Relaxed point defects in Y3Au3Sb4 (I-43d)

Each is one defect in a periodic cell, named by the atoms that it adds and removes. Nearby atoms may have rearranged, and its site needn't be the most stable one. Unless it was free, the lattice is the bulk crystal's, which may come from another functional.

Sb in place of one Au atom (Au17Sb25Y18, charge -2), relaxed in r2SCAN:
60
Lattice="0 -9.9078 0 0 0 9.9078 -14.8617 -4.9539 4.9539" pbc="T T T"
Sb -0.864 -5.772 0.854
Sb -3.319 -1.495 1.575
Y -6.264 -9.883 2.423
Au -1.197 -9.843 2.463
Y -3.695 -4.899 2.491
Sb -3.307 -8.241 3.257
Sb -6.547 -6.567 3.368
Au -4.98 -2.382 3.6
Y -9.961 -7.405 3.703
Sb -9.081 -10.762 4.038
Sb -10.835 -4.051 4.099
Sb -0.848 -4.063 4.076
Au -12.422 -6.167 4.929
Y -2.444 -1.218 4.912
Y -12.374 -11.071 4.954
Au -7.463 -8.685 4.951
Au -2.443 -6.162 4.957
Y -7.167 -3.825 5.294
Sb -3.931 -3.874 5.688
Sb -13.988 -13.948 5.81
Sb -5.848 -10.818 5.791
Y -4.821 -7.715 5.963
Au -9.905 -12.349 6.139
Y -14.829 -7.402 6.232
Sb -8.624 -6.606 6.447
Sb -11.56 -8.269 6.563
Sb -1.63 -8.302 6.573
Au -13.632 -9.897 7.415
Y -8.779 -9.87 7.445
Y -11.195 -4.906 7.416
Y -1.235 -4.914 7.431
Au -3.752 -10.061 7.504
Sb -6.091 -5.673 7.646
Sb -11.524 -11.495 8.282
Sb -8.391 -3.269 8.266
Sb -1.579 -1.607 8.27
Y -5.085 -2.802 8.496
Y -14.822 -12.33 8.683
Au -9.977 -7.379 8.708
Sb -5.87 -9.036 8.986
Sb -13.99 -5.775 9.035
Sb -3.714 -5.866 9.163
Au -12.359 -13.598 9.926
Au -7.369 -11.148 9.855
Y -12.411 -8.668 9.875
Y -2.435 -8.658 9.878
Au -2.431 -3.598 9.971
Y -7.613 -6.229 10.11
Sb -9.089 -9.068 10.752
Sb -10.775 -5.779 10.85
Y -9.876 -12.358 11.134
Au -14.824 -7.411 11.116
Au -4.988 -7.428 11.099
Sb -13.254 -11.483 11.49
Sb -6.594 -3.355 11.48
Au -11.186 -9.865 12.351
Y -13.667 -4.919 12.371
Au -8.638 -4.85 12.617
Sb -13.281 -8.263 13.235
Au -14.807 -12.332 13.608

Sb in place of one Au atom (Au17Sb25Y18, charge -1, atomic moments summing to 0.6 μB), relaxed in r2SCAN:
60
Lattice="0 -9.9078 0 0 0 9.9078 -14.8617 -4.9539 4.9539" pbc="T T T"
Sb -0.859 -5.78 0.859
Sb -3.34 -1.527 1.586
Y -6.248 -9.894 2.437
Au -1.207 -9.874 2.463
Y -3.694 -4.916 2.485
Sb -3.302 -8.254 3.236
Sb -6.55 -6.563 3.357
Au -4.964 -2.424 3.641
Y -9.958 -7.405 3.688
Sb -9.08 -10.765 4.059
Sb -0.872 -4.057 4.09
Sb -10.833 -4.047 4.095
Au -7.459 -8.681 4.943
Au -12.413 -6.166 4.925
Au -2.426 -6.18 4.947
Y -2.454 -1.212 4.927
Y -12.38 -11.066 4.954
Y -7.285 -3.758 5.189
Sb -3.975 -3.967 5.736
Sb -13.994 -13.958 5.815
Sb -5.836 -10.805 5.793
Y -4.794 -7.723 5.92
Au -9.933 -12.356 6.16
Y -14.812 -7.406 6.236
Sb -8.632 -6.598 6.427
Sb -11.558 -8.265 6.569
Sb -1.623 -8.31 6.576
Au -13.632 -9.898 7.433
Y -8.786 -9.864 7.436
Y -11.21 -4.908 7.422
Y -1.218 -4.929 7.439
Au -3.744 -10.042 7.516
Sb -6.08 -5.675 7.58
Sb -11.529 -11.498 8.301
Sb -8.361 -3.264 8.252
Sb -1.579 -1.607 8.282
Y -5.036 -2.721 8.564
Y -14.822 -12.348 8.676
Au -9.966 -7.371 8.704
Sb -5.864 -9.015 8.984
Sb -13.997 -5.782 9.045
Sb -3.718 -5.852 9.179
Au -12.365 -13.601 9.93
Au -7.388 -11.128 9.858
Y -12.407 -8.664 9.886
Y -2.427 -8.648 9.888
Au -2.401 -3.606 9.978
Y -7.595 -6.188 10.08
Sb -9.078 -9.049 10.75
Sb -10.773 -5.774 10.837
Y -9.887 -12.351 11.13
Au -14.833 -7.411 11.127
Au -5 -7.428 11.094
Sb -13.252 -11.487 11.496
Sb -6.591 -3.337 11.487
Au -11.175 -9.872 12.351
Y -13.662 -4.923 12.374
Au -8.652 -4.859 12.577
Sb -13.271 -8.267 13.235
Au -14.803 -12.341 13.613

Y in place of one Sb atom (Au18Sb23Y19, charge +2), relaxed in r2SCAN:
60
Lattice="0 -9.9078 0 0 0 9.9078 -14.8617 -4.9539 4.9539" pbc="T T T"
Sb -0.836 -5.905 0.856
Y -0.025 -2.42 1.311
Sb -3.295 -1.584 1.679
Au -1.165 -9.719 2.357
Y -6.225 -9.936 2.474
Y -3.82 -4.959 2.487
Sb -6.603 -6.588 3.327
Sb -3.393 -8.319 3.403
Y -9.886 -7.455 3.654
Au -4.96 -2.456 3.719
Sb -9.097 -10.789 4.037
Y -0.189 -7.431 4.025
Sb -10.847 -4.139 4.026
Sb -0.909 -4.159 4.114
Y -12.318 -10.741 4.796
Au -7.444 -8.706 4.928
Y -7.444 -3.729 4.92
Au -2.613 -6.168 5.002
Au -12.459 -6.128 5.049
Y -2.495 -1.203 4.953
Sb -5.825 -10.774 5.831
Sb -4.148 -4.06 5.833
Y -13.643 -13.621 6.078
Au -10.014 -12.443 6.083
Y -5.003 -7.475 6.239
Au -0.075 -2.528 6.18
Sb -11.571 -8.289 6.563
Sb -8.243 -6.629 6.552
Sb -1.659 -8.266 6.669
Y -8.652 -10.019 7.373
Au -6.213 -4.947 7.434
Au -13.693 -9.999 7.451
Au -3.712 -9.964 7.465
Y -10.847 -5.138 7.463
Y -1.338 -4.917 7.457
Sb -11.617 -11.613 8.155
Sb -8.32 -3.341 8.221
Sb -1.592 -1.615 8.327
Au -9.836 -7.584 8.648
Y -4.934 -2.514 8.69
Sb -5.825 -9.096 9.049
Sb -14.069 -5.813 8.999
Sb -4.122 -5.821 9.068
Au -12.379 -13.684 9.778
Y -12.432 -8.614 9.831
Au -7.421 -11.209 9.882
Y -2.506 -8.614 9.91
Y -7.405 -6.239 9.897
Au -2.474 -3.721 9.974
Sb -8.992 -9.099 10.739
Sb -10.75 -5.854 10.698
Y -9.909 -12.448 11.094
Au -4.958 -7.471 11.164
Sb -13.184 -11.601 11.491
Sb -6.588 -3.364 11.529
Au -11.147 -9.88 12.189
Y -13.597 -5.023 12.292
Au -8.687 -4.991 12.35
Sb -13.215 -8.198 13.183
Au -14.72 -12.385 13.622

Y in place of one Sb atom (Au18Sb23Y19, charge +4), relaxed in r2SCAN:
60
Lattice="0 -9.9078 0 0 0 9.9078 -14.8617 -4.9539 4.9539" pbc="T T T"
Sb -0.851 -5.931 0.868
Y -0.018 -2.532 1.276
Sb -3.247 -1.605 1.655
Y -6.25 -9.929 2.46
Au -1.2 -9.777 2.484
Y -3.815 -4.951 2.48
Sb -3.341 -8.291 3.33
Sb -6.607 -6.557 3.327
Y -9.872 -7.445 3.678
Au -4.962 -2.464 3.696
Sb -10.864 -4.106 4.047
Sb -9.092 -10.753 4.055
Y -0.138 -7.377 4.093
Sb -0.902 -4.158 4.109
Y -12.307 -10.747 4.799
Au -7.415 -8.676 4.928
Y -7.456 -3.707 4.925
Au -2.625 -6.179 4.985
Y -2.517 -1.266 5.003
Au -12.426 -6.122 5.057
Sb -5.797 -10.757 5.777
Sb -4.134 -4.066 5.831
Y -13.65 -13.623 6.135
Au -10.01 -12.409 6.096
Au -0.056 -2.494 6.148
Y -4.993 -7.431 6.294
Sb -11.573 -8.279 6.575
Sb -8.23 -6.624 6.571
Sb -1.658 -8.27 6.671
Au -13.684 -10.033 7.447
Y -8.637 -9.976 7.375
Au -6.211 -4.932 7.439
Y -1.258 -4.923 7.434
Au -3.723 -9.968 7.451
Y -10.816 -5.099 7.489
Sb -11.584 -11.575 8.18
Sb -8.3 -3.314 8.214
Sb -1.599 -1.627 8.323
Au -9.848 -7.56 8.659
Y -4.934 -2.513 8.684
Sb -13.966 -5.78 8.93
Sb -5.815 -9.084 9.065
Sb -4.128 -5.817 9.069
Au -12.329 -13.644 9.806
Y -12.422 -8.636 9.828
Y -2.556 -8.616 9.844
Au -7.413 -11.19 9.873
Y -7.43 -6.215 9.907
Au -2.476 -3.75 9.94
Sb -8.996 -9.078 10.741
Sb -10.758 -5.842 10.723
Y -9.882 -12.407 11.098
Au -4.972 -7.455 11.173
Sb -13.175 -11.592 11.537
Sb -6.595 -3.351 11.526
Au -11.139 -9.858 12.204
Y -13.585 -5.008 12.298
Au -8.705 -4.964 12.385
Sb -13.225 -8.174 13.19
Au -14.728 -12.432 13.657

Y in place of one Sb atom (Au18Sb23Y19, charge +3, atomic moments summing to 0.6 μB), relaxed in r2SCAN:
60
Lattice="0 -9.9078 0 0 0 9.9078 -14.8617 -4.9539 4.9539" pbc="T T T"
Sb -0.84 -5.915 0.868
Y -0.017 -2.482 1.294
Sb -3.271 -1.593 1.662
Au -1.185 -9.749 2.433
Y -6.233 -9.928 2.468
Y -3.814 -4.951 2.483
Sb -6.599 -6.57 3.331
Sb -3.368 -8.302 3.369
Y -9.877 -7.445 3.672
Au -4.958 -2.455 3.707
Sb -9.091 -10.768 4.05
Sb -10.852 -4.119 4.043
Y -0.157 -7.395 4.067
Sb -0.902 -4.154 4.11
Y -12.309 -10.741 4.8
Au -7.425 -8.688 4.929
Y -7.447 -3.71 4.926
Au -2.615 -6.17 4.995
Y -2.505 -1.226 4.974
Au -12.444 -6.121 5.056
Sb -5.809 -10.764 5.808
Sb -4.137 -4.057 5.831
Y -13.645 -13.618 6.115
Au -10.015 -12.421 6.093
Au -0.059 -2.501 6.159
Y -4.993 -7.45 6.268
Sb -11.567 -8.28 6.572
Sb -8.233 -6.622 6.561
Sb -1.655 -8.264 6.674
Y -8.64 -9.994 7.375
Au -6.207 -4.935 7.436
Y -1.291 -4.914 7.444
Au -13.683 -10.015 7.452
Au -3.715 -9.963 7.458
Y -10.828 -5.113 7.481
Sb -11.593 -11.589 8.175
Sb -8.307 -3.325 8.22
Sb -1.591 -1.618 8.323
Au -9.832 -7.568 8.656
Y -4.931 -2.511 8.688
Sb -14.006 -5.789 8.962
Sb -5.817 -9.087 9.057
Sb -4.12 -5.818 9.069
Au -12.35 -13.658 9.797
Y -12.418 -8.623 9.83
Au -7.415 -11.196 9.879
Y -2.53 -8.62 9.884
Y -7.41 -6.22 9.904
Au -2.471 -3.734 9.953
Sb -8.989 -9.085 10.744
Sb -10.748 -5.844 10.713
Y -9.892 -12.423 11.102
Au -4.961 -7.46 11.169
Sb -13.177 -11.591 11.521
Sb -6.59 -3.352 11.531
Au -11.138 -9.863 12.201
Y -13.589 -5.011 12.299
Au -8.693 -4.975 12.373
Sb -13.218 -8.182 13.186
Au -14.723 -12.406 13.646

Y in place of one Sb atom (Au18Sb23Y19, charge +1, atomic moments summing to 0.6 μB), relaxed in r2SCAN:
60
Lattice="0 -9.9078 0 0 0 9.9078 -14.8617 -4.9539 4.9539" pbc="T T T"
Sb -0.845 -5.885 0.84
Y -0.028 -2.418 1.321
Sb -3.304 -1.58 1.671
Au -1.183 -9.721 2.377
Y -6.221 -9.932 2.46
Y -3.802 -4.952 2.481
Sb -6.594 -6.589 3.325
Sb -3.399 -8.308 3.408
Y -9.9 -7.444 3.678
Au -4.963 -2.457 3.714
Sb -9.095 -10.791 4.038
Y -0.181 -7.421 4.037
Sb -10.843 -4.159 4.034
Sb -0.912 -4.139 4.103
Y -12.331 -10.779 4.764
Au -7.441 -8.708 4.921
Y -7.447 -3.73 4.916
Au -2.608 -6.157 5.008
Y -2.487 -1.209 4.951
Au -12.482 -6.129 5.076
Sb -5.828 -10.776 5.826
Sb -4.147 -4.053 5.832
Y -13.686 -13.636 6.093
Au -10.019 -12.45 6.081
Y -5.001 -7.473 6.227
Au -0.059 -2.519 6.188
Sb -11.55 -8.312 6.553
Sb -8.246 -6.631 6.552
Sb -1.663 -8.249 6.662
Au -13.693 -10.008 7.435
Y -8.675 -10.017 7.362
Au -6.215 -4.943 7.43
Au -3.712 -9.958 7.458
Y -10.874 -5.15 7.466
Y -1.302 -4.932 7.463
Sb -11.622 -11.635 8.161
Sb -8.329 -3.347 8.218
Sb -1.591 -1.609 8.322
Au -9.833 -7.585 8.651
Y -4.93 -2.508 8.686
Sb -5.822 -9.092 9.048
Sb -14.067 -5.815 9.009
Sb -4.117 -5.816 9.059
Au -12.38 -13.692 9.809
Y -12.44 -8.65 9.824
Au -7.425 -11.213 9.871
Y -2.47 -8.612 9.901
Y -7.404 -6.243 9.897
Au -2.47 -3.711 9.959
Sb -8.98 -9.1 10.732
Sb -10.755 -5.871 10.71
Y -9.921 -12.451 11.106
Au -4.94 -7.469 11.155
Sb -13.197 -11.541 11.465
Sb -6.588 -3.367 11.522
Au -11.127 -9.851 12.197
Y -13.604 -4.993 12.346
Au -8.684 -4.995 12.351
Sb -13.21 -8.2 13.192
Au -14.702 -12.414 13.627

Y in place of one Sb atom (Au18Sb23Y19, charge -1, atomic moments summing to 0.7 μB), relaxed in r2SCAN:
60
Lattice="0 -9.9078 0 0 0 9.9078 -14.8617 -4.9539 4.9539" pbc="T T T"
Sb -0.888 -5.878 0.83
Y -0.033 -2.413 1.344
Sb -3.323 -1.577 1.656
Y -6.203 -9.928 2.444
Au -1.209 -9.727 2.392
Y -3.765 -4.938 2.464
Sb -6.577 -6.591 3.327
Sb -3.405 -8.294 3.416
Y -9.916 -7.429 3.707
Au -4.965 -2.454 3.714
Sb -9.091 -10.801 4.037
Y -0.175 -7.405 4.031
Sb -10.842 -4.176 4.032
Sb -0.9 -4.114 4.08
Y -12.341 -10.854 4.723
Au -7.439 -8.712 4.905
Y -7.447 -3.735 4.908
Au -2.611 -6.134 5.01
Y -2.475 -1.201 4.954
Au -12.516 -6.14 5.097
Sb -5.839 -10.774 5.827
Sb -4.146 -4.037 5.839
Y -13.684 -13.632 6.143
Au -10.025 -12.469 6.083
Y -5 -7.468 6.215
Au -0.055 -2.513 6.202
Sb -11.531 -8.342 6.545
Sb -1.671 -8.223 6.649
Sb -8.253 -6.635 6.551
Au -13.69 -10.045 7.376
Y -8.71 -10.021 7.354
Au -3.716 -9.949 7.45
Au -6.217 -4.934 7.426
Y -10.91 -5.151 7.486
Y -1.266 -4.951 7.464
Sb -11.612 -11.644 8.18
Sb -8.341 -3.354 8.223
Sb -1.591 -1.577 8.318
Au -9.832 -7.587 8.659
Y -4.924 -2.499 8.684
Sb -5.817 -9.081 9.046
Sb -14.067 -5.821 9.023
Sb -4.116 -5.815 9.043
Au -12.39 -13.693 9.844
Y -12.463 -8.687 9.799
Au -7.431 -11.217 9.86
Y -2.408 -8.604 9.89
Y -7.405 -6.25 9.891
Au -2.451 -3.692 9.925
Sb -8.956 -9.095 10.73
Sb -10.77 -5.891 10.735
Y -9.938 -12.455 11.121
Au -4.914 -7.458 11.145
Sb -13.211 -11.483 11.451
Sb -6.579 -3.372 11.513
Au -11.103 -9.813 12.194
Au -8.675 -5.002 12.344
Y -13.613 -4.978 12.424
Sb -13.206 -8.217 13.198
Au -14.692 -12.466 13.643

Y in place of one Sb atom (Au18Sb23Y19, charge +5, atomic moments summing to 0.6 μB), relaxed in r2SCAN:
60
Lattice="0 -9.9078 0 0 0 9.9078 -14.8617 -4.9539 4.9539" pbc="T T T"
Sb -0.857 -5.937 0.884
Y -0.023 -2.551 1.282
Sb -3.238 -1.605 1.659
Y -6.251 -9.93 2.456
Au -1.196 -9.779 2.475
Y -3.826 -4.953 2.475
Sb -3.338 -8.291 3.311
Sb -6.614 -6.557 3.332
Y -9.87 -7.458 3.677
Au -4.965 -2.462 3.692
Sb -9.087 -10.756 4.05
Y -0.14 -7.373 4.096
Sb -0.899 -4.164 4.11
Sb -10.871 -4.074 4.065
Y -12.3 -10.738 4.811
Au -7.412 -8.678 4.924
Y -7.452 -3.711 4.928
Au -2.629 -6.18 4.983
Au -12.409 -6.137 5.046
Y -2.525 -1.252 4.996
Sb -5.793 -10.76 5.777
Sb -4.141 -4.066 5.826
Y -13.641 -13.628 6.122
Au -9.992 -12.395 6.106
Au -0.056 -2.483 6.142
Y -4.991 -7.429 6.29
Sb -11.57 -8.284 6.588
Sb -8.223 -6.626 6.576
Sb -1.662 -8.265 6.671
Y -8.616 -9.971 7.373
Au -6.203 -4.929 7.44
Y -1.255 -4.925 7.43
Au -13.686 -10.022 7.455
Au -3.727 -9.961 7.451
Y -10.795 -5.092 7.495
Sb -11.601 -11.586 8.167
Sb -8.289 -3.311 8.217
Sb -1.597 -1.621 8.309
Au -9.84 -7.564 8.659
Y -4.941 -2.506 8.704
Sb -13.961 -5.779 8.902
Sb -5.818 -9.09 9.071
Sb -4.124 -5.814 9.07
Au -12.329 -13.649 9.802
Y -12.414 -8.633 9.833
Y -2.578 -8.613 9.844
Au -7.419 -11.192 9.878
Y -7.437 -6.205 9.916
Au -2.467 -3.75 9.936
Sb -9.004 -9.085 10.745
Sb -10.759 -5.85 10.721
Y -9.884 -12.408 11.1
Au -4.986 -7.445 11.173
Sb -6.609 -3.353 11.535
Sb -13.168 -11.619 11.555
Au -11.146 -9.865 12.209
Y -13.569 -5.009 12.271
Au -8.721 -4.969 12.394
Sb -13.234 -8.179 13.183
Au -14.744 -12.423 13.658

Au in place of one Sb atom (Au19Sb23Y18, charge -4), relaxed in r2SCAN:
60
Lattice="0 -9.9078 0 0 0 9.9078 -14.8617 -4.9539 4.9539" pbc="T T T"
Sb -0.827 -5.838 0.818
Sb -3.379 -1.64 1.625
Au -1.282 -9.901 2.416
Y -3.716 -4.972 2.435
Y -6.199 -9.924 2.478
Sb -6.556 -6.611 3.314
Sb -3.39 -8.303 3.352
Y -9.898 -7.457 3.718
Au -4.942 -2.497 3.731
Sb -9.028 -10.797 4.08
Sb -10.822 -4.151 4.12
Sb -0.878 -4.065 4.066
Au -12.427 -6.246 4.923
Au -2.401 -6.202 4.87
Y -7.432 -3.732 4.934
Y -12.483 -11.393 4.994
Au -7.411 -8.7 5.006
Y -2.453 -1.219 4.958
Sb -5.803 -10.803 5.839
Sb -4.08 -4.125 5.81
Au -13.899 -13.887 5.902
Au -9.867 -12.43 6.201
Y -4.913 -7.433 6.16
Y -14.844 -7.287 6.198
Sb -1.661 -8.306 6.501
Sb -8.286 -6.557 6.539
Sb -11.474 -8.314 6.556
Y -11.476 -4.881 7.336
Y -8.784 -9.907 7.444
Au -13.619 -9.836 7.412
Y -1.236 -4.952 7.41
Au -6.2 -4.935 7.417
Au -3.721 -9.901 7.485
Sb -11.553 -11.555 8.286
Sb -8.318 -3.357 8.327
Sb -1.632 -1.62 8.287
Y -14.786 -12.478 8.411
Au -0.01 -7.461 8.597
Au -9.92 -7.303 8.627
Y -4.948 -2.473 8.7
Sb -5.861 -9.051 9.034
Sb -14.059 -5.789 9.043
Sb -4.092 -5.805 9.023
Au -7.443 -11.154 9.899
Y -12.375 -8.657 9.895
Y -2.308 -8.653 9.925
Y -7.434 -6.201 9.903
Au -2.429 -3.709 9.915
Au -12.402 -13.635 10.002
Sb -9.077 -9.039 10.738
Sb -10.784 -5.83 10.801
Au -4.916 -7.47 11.099
Y -9.924 -12.423 11.178
Au -14.835 -7.427 11.156
Sb -13.253 -11.454 11.472
Sb -6.568 -3.356 11.518
Au -11.148 -9.938 12.426
Au -8.67 -4.972 12.414
Y -13.671 -4.936 12.522
Sb -13.259 -8.354 13.235

Au in place of one Y atom (Au19Sb24Y17, charge -2), loosely relaxed in r2SCAN:
60
Lattice="0 -9.9078 0 0 0 9.9078 -14.8617 -4.9539 4.9539" pbc="T T T"
Sb -0.835 -5.783 0.846
Y -0.028 -2.416 1.168
Sb -3.324 -1.576 1.614
Au -1.251 -9.816 2.421
Y -6.204 -9.877 2.479
Y -3.736 -4.926 2.461
Sb -3.348 -8.236 3.313
Sb -6.556 -6.542 3.321
Y -9.848 -7.356 3.646
Au -4.924 -2.438 3.714
Sb -8.993 -10.759 4.083
Sb -10.716 -4.08 4.144
Sb -0.827 -4.044 4.055
Au -2.419 -6.151 4.917
Au -12.357 -6.145 4.907
Y -12.343 -11.252 4.959
Au -7.385 -8.641 4.977
Y -7.434 -3.694 4.954
Y -2.481 -1.209 4.958
Sb -13.961 -13.963 5.815
Sb -5.778 -10.74 5.814
Sb -4.056 -4.066 5.8
Au -9.842 -12.362 6.242
Y -4.933 -7.393 6.169
Sb -11.281 -8.491 6.315
Sb -1.623 -8.254 6.546
Sb -8.266 -6.514 6.517
Au -13.558 -9.869 7.397
Y -8.616 -9.92 7.443
Au -6.17 -4.9 7.402
Y -1.231 -4.93 7.437
Au -3.702 -9.883 7.452
Au -12.492 -6.704 7.783
Sb -11.502 -11.54 8.302
Sb -8.293 -3.328 8.319
Sb -1.604 -1.598 8.277
Y -14.773 -12.296 8.633
Au -9.801 -7.422 8.612
Au -0.001 -7.429 8.658
Y -4.945 -2.453 8.674
Sb -5.812 -9.018 9.044
Sb -4.09 -5.789 9.029
Sb -14.221 -5.538 9.269
Au -7.387 -11.132 9.899
Y -2.462 -8.611 9.889
Y -7.439 -6.131 9.862
Au -2.476 -3.692 9.903
Au -12.324 -13.595 9.984
Y -12.305 -8.733 9.958
Sb -10.735 -5.804 10.72
Sb -9.03 -9.035 10.772
Au -14.832 -7.453 11.144
Au -4.951 -7.4 11.119
Y -9.893 -12.368 11.157
Sb -6.536 -3.308 11.521
Sb -13.232 -11.477 11.55
Au -11.121 -9.883 12.445
Y -13.564 -4.917 12.43
Au -8.646 -4.904 12.358
Sb -13.246 -8.262 13.248

Au in place of one Y atom (Au19Sb24Y17, charge -1, atomic moments summing to 0.6 μB), loosely relaxed in r2SCAN:
60
Lattice="0 -9.9078 0 0 0 9.9078 -14.8617 -4.9539 4.9539" pbc="T T T"
Sb -0.823 -5.764 0.843
Y -0.028 -2.415 1.176
Sb -3.327 -1.577 1.616
Au -1.262 -9.816 2.423
Y -6.195 -9.887 2.469
Y -3.731 -4.921 2.456
Sb -3.352 -8.235 3.314
Sb -6.561 -6.555 3.322
Y -9.845 -7.353 3.645
Au -4.928 -2.446 3.71
Sb -8.999 -10.782 4.092
Sb -10.704 -4.08 4.142
Sb -0.831 -4.042 4.057
Au -12.347 -6.127 4.919
Au -2.433 -6.146 4.92
Y -12.346 -11.245 4.964
Au -7.382 -8.655 4.961
Y -7.427 -3.704 4.964
Y -2.49 -1.221 4.959
Sb -13.976 -13.967 5.815
Sb -5.775 -10.748 5.809
Sb -4.067 -4.066 5.797
Y -4.932 -7.401 6.171
Au -9.851 -12.353 6.26
Sb -11.282 -8.488 6.321
Sb -1.627 -8.249 6.544
Sb -8.259 -6.527 6.511
Au -13.555 -9.866 7.407
Y -8.571 -9.914 7.44
Au -6.17 -4.909 7.407
Y -1.248 -4.928 7.432
Au -3.701 -9.884 7.452
Au -12.482 -6.685 7.788
Sb -11.519 -11.551 8.295
Sb -8.284 -3.325 8.318
Sb -1.608 -1.6 8.278
Y -14.81 -12.294 8.634
Au -9.795 -7.433 8.607
Au -0.003 -7.415 8.657
Y -4.943 -2.457 8.668
Sb -5.804 -9.021 9.047
Sb -4.091 -5.792 9.037
Sb -14.23 -5.541 9.269
Au -7.381 -11.138 9.902
Y -2.462 -8.607 9.882
Y -7.425 -6.129 9.866
Au -2.478 -3.688 9.903
Au -12.342 -13.6 9.984
Y -12.323 -8.727 9.954
Sb -10.725 -5.774 10.7
Sb -9.025 -9.037 10.754
Au -4.95 -7.402 11.122
Y -9.887 -12.373 11.161
Au -14.837 -7.456 11.151
Sb -6.534 -3.312 11.52
Sb -13.223 -11.463 11.555
Au -11.098 -9.881 12.436
Y -13.605 -4.915 12.444
Au -8.641 -4.904 12.361
Sb -13.21 -8.252 13.234

Sb in place of one Au atom (Au35Sb49Y36, charge +4), relaxed in r2SCAN:
120
Lattice="-9.9078 0 9.9078 -9.9078 0 -9.9078 -4.9539 -14.8617 -4.9539" pbc="T T T"
Sb -14.019 -14.003 -14.016
Au -16.097 -14.853 -12.384
Au -13.607 -9.888 -12.385
Sb -11.498 -11.541 -11.487
Y -14.857 -12.376 -11.148
Au -12.417 -13.608 -9.862
Y -12.372 -8.631 -9.917
Au -12.377 -3.713 -9.895
Sb -10.747 -5.787 -9.047
Au -14.86 -7.438 -8.669
Y -9.902 -2.467 -8.657
Y -9.947 -12.355 -8.572
Sb -16.462 -13.216 -8.288
Sb -13.249 -11.49 -8.278
Au -18.589 -14.849 -7.454
Y -16.094 -9.892 -7.431
Au -11.138 -9.861 -7.441
Y -13.622 -4.958 -7.436
Au -8.653 -4.954 -7.423
Sb -13.232 -8.265 -6.584
Sb -16.479 -6.596 -6.572
Sb -6.565 -6.573 -6.566
Au -14.83 -12.353 -6.167
Y -9.889 -7.415 -6.175
Au -14.839 -2.494 -6.188
Sb -20.701 -13.994 -5.834
Sb -10.795 -13.948 -5.781
Sb -18.984 -10.742 -5.794
Sb -9.049 -10.739 -5.801
Sb -10.76 -4.071 -5.815
Sb -9.069 -0.857 -5.79
Y -17.415 -13.471 -5.102
Y -12.344 -11.02 -4.953
Au -12.366 -6.18 -4.977
Y -17.29 -3.82 -4.95
Y -12.381 -1.246 -4.967
Y -7.421 -13.594 -4.935
Au -17.329 -8.679 -4.935
Au -7.423 -8.656 -4.934
Y -7.469 -3.731 -4.927
Sb -13.804 -13.97 -4.174
Sb -15.71 -10.771 -4.066
Sb -5.805 -10.757 -4.085
Sb -14.002 -4.114 -4.094
Sb -4.118 -4.124 -4.108
Sb -15.748 -0.881 -4.117
Sb -5.841 -0.836 -4.064
Au -19.898 -12.376 -3.748
Au -9.885 -12.348 -3.704
Y -14.851 -7.425 -3.73
Y -4.936 -7.422 -3.712
Au -9.934 -2.487 -3.693
Sb -21.424 -8.27 -3.338
Sb -11.521 -8.253 -3.328
Sb -18.195 -6.576 -3.334
Sb -8.28 -6.564 -3.324
Y -21.205 -14.853 -2.476
Y -11.023 -14.851 -2.475
Sb -16.097 -14.85 -2.479
Y -18.606 -9.873 -2.485
Au -13.614 -9.862 -2.463
Y -8.669 -9.882 -2.468
Au -16.095 -4.986 -2.467
Y -11.174 -4.951 -2.467
Au -6.187 -4.959 -2.463
Y -8.702 -0.007 -2.488
Au -3.725 0 -2.446
Sb -18.393 -13.17 -1.602
Sb -8.27 -13.23 -1.616
Sb -11.508 -11.502 -1.612
Sb -18.196 -3.352 -1.628
Sb -8.271 -3.329 -1.634
Sb -11.55 -1.603 -1.597
Y -14.899 -2.494 -1.331
Au -19.812 -7.4 -1.233
Au -9.9 -7.403 -1.231
Y -4.917 -2.507 -1.233
Y -14.773 -12.231 -1.105
Sb -5.795 -9.04 -0.858
Sb -15.74 -9.035 -0.847
Sb -14 -5.817 -0.834
Sb -4.091 -5.809 -0.845
Au -12.322 -13.586 0.027
Au -17.361 -11.161 -0.017
Au -7.408 -11.129 -0.017
Y -12.368 -8.636 0
Y -17.332 -6.208 0.01
Y -7.42 -6.204 0.001
Au -12.421 -3.685 0.023
Au -7.351 -1.263 -0.033
Au -17.353 -1.238 -0.048
Sb -18.949 -9.044 0.846
Sb -9.039 -9.042 0.852
Sb -10.789 -5.798 0.858
Y -9.819 -2.615 1.13
Y -9.874 -12.341 1.24
Au -14.859 -7.449 1.252
Sb -16.495 -13.245 1.608
Sb -13.228 -11.524 1.643
Sb -16.444 -3.306 1.583
Sb -6.556 -3.343 1.624
Sb -13.454 -1.671 1.598
Sb -3.321 -1.613 1.62
Y -13.651 -14.838 2.496
Y -16.128 -9.894 2.482
Au -11.14 -9.887 2.461
Y -13.652 -4.977 2.493
Au -8.661 -4.988 2.475
Sb -13.23 -8.29 3.337
Au -14.884 -12.359 3.711
Y -9.897 -7.433 3.736
Au -14.941 -2.473 3.761
Sb -10.751 -4.068 4.079
Sb -8.868 -0.873 4.176
Y -12.426 -11.109 4.929
Au -12.359 -6.18 4.935
Y -12.468 -1.37 5.099
Au -9.878 -2.483 6.177
Y -11.145 -4.951 7.432
Sb -11.508 -1.624 8.298
